Relaxed structures: LaPtSbO6

Biaxial strain was applied to LaPtSbO6 in the (0001) plane. Positive strain is tensile. Indices refer to the conventional cell of the ordered crystal (P312). The atoms and the rest of the lattice relaxed, so that the only stress is the imposed one.

LaPtSbO6 (P312), relaxed in LDA (GPAW):
{"group": "P312", "cell": {"a": 5.216, "c": 5.111}, "sites": [["La", "1c", "1/3", "2/3", 0], ["O", "6l", 0.3341, 0.0311, 0.2891], ["Pt", "1f", "2/3", "1/3", 0.5], ["Sb", "1b", 0, 0, 0.5]]}

LaPtSbO6 (P312), -1.6% biaxial strain in the (0001) plane, relaxed in r2SCAN (our DFT code):
{"group": "P312", "cell": {"a": 5.189, "c": 5.319}, "sites": [["La", "1c", "1/3", "2/3", 0], ["O", "6l", 0.3307, 0.0284, 0.2905], ["Pt", "1f", "2/3", "1/3", 0.5], ["Sb", "1b", 0, 0, 0.5]]}

LaPtSbO6 (P312), -1.6% biaxial strain in the (0001) plane, relaxed in PBEsol (our DFT code):
{"group": "P312", "cell": {"a": 5.189, "c": 5.273}, "sites": [["La", "1c", "1/3", "2/3", 0], ["O", "6l", 0.3335, 0.0288, 0.2883], ["Pt", "1f", "2/3", "1/3", 0.5], ["Sb", "1b", 0, 0, 0.5]]}

LaPtSbO6 (P312), -1.6% biaxial strain in the (0001) plane, relaxed in LDA (GPAW):
{"group": "P312", "cell": {"a": 5.133, "c": 5.221}, "sites": [["La", "1c", "1/3", "2/3", 0], ["O", "6l", 0.3338, 0.0297, 0.2897], ["Pt", "1f", "2/3", "1/3", 0.5], ["Sb", "1b", 0, 0, 0.5]]}

LaPtSbO6 (P312), -0.8% biaxial strain in the (0001) plane, relaxed in r2SCAN (our DFT code):
{"group": "P312", "cell": {"a": 5.232, "c": 5.266}, "sites": [["La", "1c", "1/3", "2/3", 0], ["O", "6l", 0.3307, 0.0292, 0.2902], ["Pt", "1f", "2/3", "1/3", 0.5], ["Sb", "1b", 0, 0, 0.5]]}

LaPtSbO6 (P312), -0.8% biaxial strain in the (0001) plane, relaxed in PBEsol (our DFT code):
{"group": "P312", "cell": {"a": 5.231, "c": 5.219}, "sites": [["La", "1c", "1/3", "2/3", 0], ["O", "6l", 0.3336, 0.0295, 0.2881], ["Pt", "1f", "2/3", "1/3", 0.5], ["Sb", "1b", 0, 0, 0.5]]}

LaPtSbO6 (P312), -0.8% biaxial strain in the (0001) plane, relaxed in LDA (GPAW):
{"group": "P312", "cell": {"a": 5.174, "c": 5.166}, "sites": [["La", "1c", "1/3", "2/3", 0], ["O", "6l", 0.334, 0.0304, 0.2894], ["Pt", "1f", "2/3", "1/3", 0.5], ["Sb", "1b", 0, 0, 0.5]]}

LaPtSbO6 (P312), +0.8% biaxial strain in the (0001) plane, relaxed in r2SCAN (our DFT code):
{"group": "P312", "cell": {"a": 5.316, "c": 5.161}, "sites": [["La", "1c", "1/3", "2/3", 0], ["O", "6l", 0.3308, 0.0303, 0.2896], ["Pt", "1f", "2/3", "1/3", 0.5], ["Sb", "1b", 0, 0, 0.5]]}

LaPtSbO6 (P312), +0.8% biaxial strain in the (0001) plane, relaxed in PBEsol (our DFT code):
{"group": "P312", "cell": {"a": 5.315, "c": 5.111}, "sites": [["La", "1c", "1/3", "2/3", 0], ["O", "6l", 0.3339, 0.0306, 0.2876], ["Pt", "1f", "2/3", "1/3", 0.5], ["Sb", "1b", 0, 0, 0.5]]}

LaPtSbO6 (P312), +0.8% biaxial strain in the (0001) plane, relaxed in LDA (GPAW):
{"group": "P312", "cell": {"a": 5.258, "c": 5.056}, "sites": [["La", "1c", "1/3", "2/3", 0], ["O", "6l", 0.3342, 0.0316, 0.2888], ["Pt", "1f", "2/3", "1/3", 0.5], ["Sb", "1b", 0, 0, 0.5]]}

LaPtSbO6 (P312), +1.6% biaxial strain in the (0001) plane, relaxed in r2SCAN (our DFT code):
{"group": "P312", "cell": {"a": 5.358, "c": 5.109}, "sites": [["La", "1c", "1/3", "2/3", 0], ["O", "6l", 0.3308, 0.0308, 0.2893], ["Pt", "1f", "2/3", "1/3", 0.5], ["Sb", "1b", 0, 0, 0.5]]}

LaPtSbO6 (P312), +1.6% biaxial strain in the (0001) plane, relaxed in PBEsol (our DFT code):
{"group": "P312", "cell": {"a": 5.357, "c": 5.057}, "sites": [["La", "1c", "1/3", "2/3", 0], ["O", "6l", 0.3341, 0.031, 0.2873], ["Pt", "1f", "2/3", "1/3", 0.5], ["Sb", "1b", 0, 0, 0.5]]}

LaPtSbO6 (P312), +1.6% biaxial strain in the (0001) plane, relaxed in LDA (GPAW):
{"group": "P312", "cell": {"a": 5.3, "c": 5.001}, "sites": [["La", "1c", "1/3", "2/3", 0], ["O", "6l", 0.3344, 0.0321, 0.2884], ["Pt", "1f", "2/3", "1/3", 0.5], ["Sb", "1b", 0, 0, 0.5]]}

LaPtSbO6 (P312), +1.6% biaxial strain in the (0001) plane, other dimensions held, relaxed in r2SCAN (our DFT code):
{"group": "P312", "cell": {"a": 5.358, "c": 5.214}, "sites": [["La", "1c", "1/3", "2/3", 0], ["O", "6l", 0.3308, 0.0302, 0.292], ["Pt", "1f", "2/3", "1/3", 0.5], ["Sb", "1b", 0, 0, 0.5]]}

LaPtSbO6 (P312), +1.6% biaxial strain in the (0001) plane, other dimensions held, relaxed in PBEsol (our DFT code):
{"group": "P312", "cell": {"a": 5.357, "c": 5.165}, "sites": [["La", "1c", "1/3", "2/3", 0], ["O", "6l", 0.3341, 0.0304, 0.2901], ["Pt", "1f", "2/3", "1/3", 0.5], ["Sb", "1b", 0, 0, 0.5]]}

LaPtSbO6 (P312), +1.6% biaxial strain in the (0001) plane, other dimensions held, relaxed in LDA (GPAW):
{"group": "P312", "cell": {"a": 5.3, "c": 5.112}, "sites": [["La", "1c", "1/3", "2/3", 0], ["O", "6l", 0.3344, 0.0313, 0.2914], ["Pt", "1f", "2/3", "1/3", 0.5], ["Sb", "1b", 0, 0, 0.5]]}
